Relaxed point defects in Sc4Ti9C11 (R-3m)

Each is one defect in a periodic cell, named by the atoms that it adds and removes. Nearby atoms may have rearranged, and its site needn't be the most stable one. Unless it was free, the lattice is the bulk crystal's, which may come from another functional.

One interstitial H atom (C44HSc16Ti36, net moment 0.7 μB), relaxed in r2SCAN with the lattice free:
97
Lattice="-3.1249 -5.4125 0 0 10.825 0 0 18.0417 -33.4174" pbc="T T T"
C -3.123 12.627 -33.386
C -1.56 15.333 -33.386
C -3.123 18.039 -33.386
C -1.561 20.746 -33.386
Ti -3.123 14.431 -32.159
Ti -1.561 17.138 -32.158
Ti -3.123 19.843 -32.158
Ti -1.56 22.55 -32.158
C -3.123 16.234 -30.907
C -1.56 18.942 -30.907
C -3.123 21.648 -30.906
C -1.562 24.354 -30.907
Ti -3.123 12.627 -29.708
Ti -1.561 15.333 -29.708
Ti -3.123 18.039 -29.7
Ti -1.56 20.745 -29.708
C -3.123 14.431 -28.419
C -1.565 17.14 -28.413
C -3.123 19.838 -28.413
C -1.556 22.552 -28.413
Sc -3.123 10.823 -27.202
Sc -1.57 13.534 -27.197
Sc -3.123 16.225 -27.197
Sc -1.552 18.947 -27.197
H -3.123 18.039 -25.665
Sc -3.123 9.029 -24.136
Sc -1.57 11.72 -24.136
Sc -3.123 14.431 -24.132
Sc -1.552 17.132 -24.136
C -3.123 10.823 -22.914
C -1.556 13.526 -22.92
C -3.123 16.24 -22.92
C -1.565 18.939 -22.92
Ti -3.123 7.214 -21.634
Ti -1.561 9.921 -21.626
Ti -3.123 12.626 -21.626
Ti -1.56 15.333 -21.626
C -3.123 9.02 -20.427
C -1.562 11.724 -20.427
C -3.123 14.431 -20.429
C -1.56 17.137 -20.427
Ti -3.123 5.411 -19.176
Ti -1.561 8.116 -19.176
Ti -3.123 10.823 -19.175
Ti -1.56 13.528 -19.176
C -3.123 7.214 -17.953
C -1.56 9.92 -17.952
C -3.123 12.627 -17.952
C -1.561 15.333 -17.952
Ti -3.123 9.019 -16.716
Ti -1.561 11.725 -16.716
Ti -3.123 14.431 -16.717
Ti -1.561 17.137 -16.716
C -3.123 5.41 -15.481
C -1.561 8.116 -15.481
C -3.123 10.823 -15.482
C -1.561 13.529 -15.481
Ti -3.123 7.214 -14.257
Ti -1.561 9.92 -14.257
Ti -3.123 12.627 -14.257
Ti -1.561 15.333 -14.257
C -3.123 3.606 -13.006
C -1.561 6.312 -13.006
C -3.123 9.018 -13.006
C -1.561 11.725 -13.006
Ti -3.123 5.41 -11.804
Ti -1.561 8.116 -11.804
Ti -3.123 10.823 -11.804
Ti -1.561 13.529 -11.804
C -3.123 1.802 -10.514
C -1.561 4.508 -10.514
C -3.123 7.214 -10.515
C -1.561 9.921 -10.514
Sc -3.123 3.606 -9.294
Sc -1.561 6.312 -9.294
Sc -3.123 9.018 -9.294
Sc -1.561 11.725 -9.294
Sc -3.123 1.802 -6.161
Sc -1.561 4.508 -6.161
Sc -3.123 7.214 -6.161
Sc -1.561 9.921 -6.161
C -3.123 -1.807 -4.941
C -1.561 0.9 -4.941
C -3.123 3.606 -4.941
C -1.561 6.312 -4.941
Ti -3.123 -0.002 -3.65
Ti -1.561 2.704 -3.65
Ti -3.123 5.41 -3.65
Ti -1.561 8.116 -3.65
C -3.123 -3.611 -2.448
C -1.561 -0.904 -2.448
C -3.123 1.802 -2.448
C -1.561 4.508 -2.448
Ti -3.123 -1.807 -1.198
Ti -1.561 0.9 -1.198
Ti -3.123 3.606 -1.197
Ti -1.561 6.312 -1.198
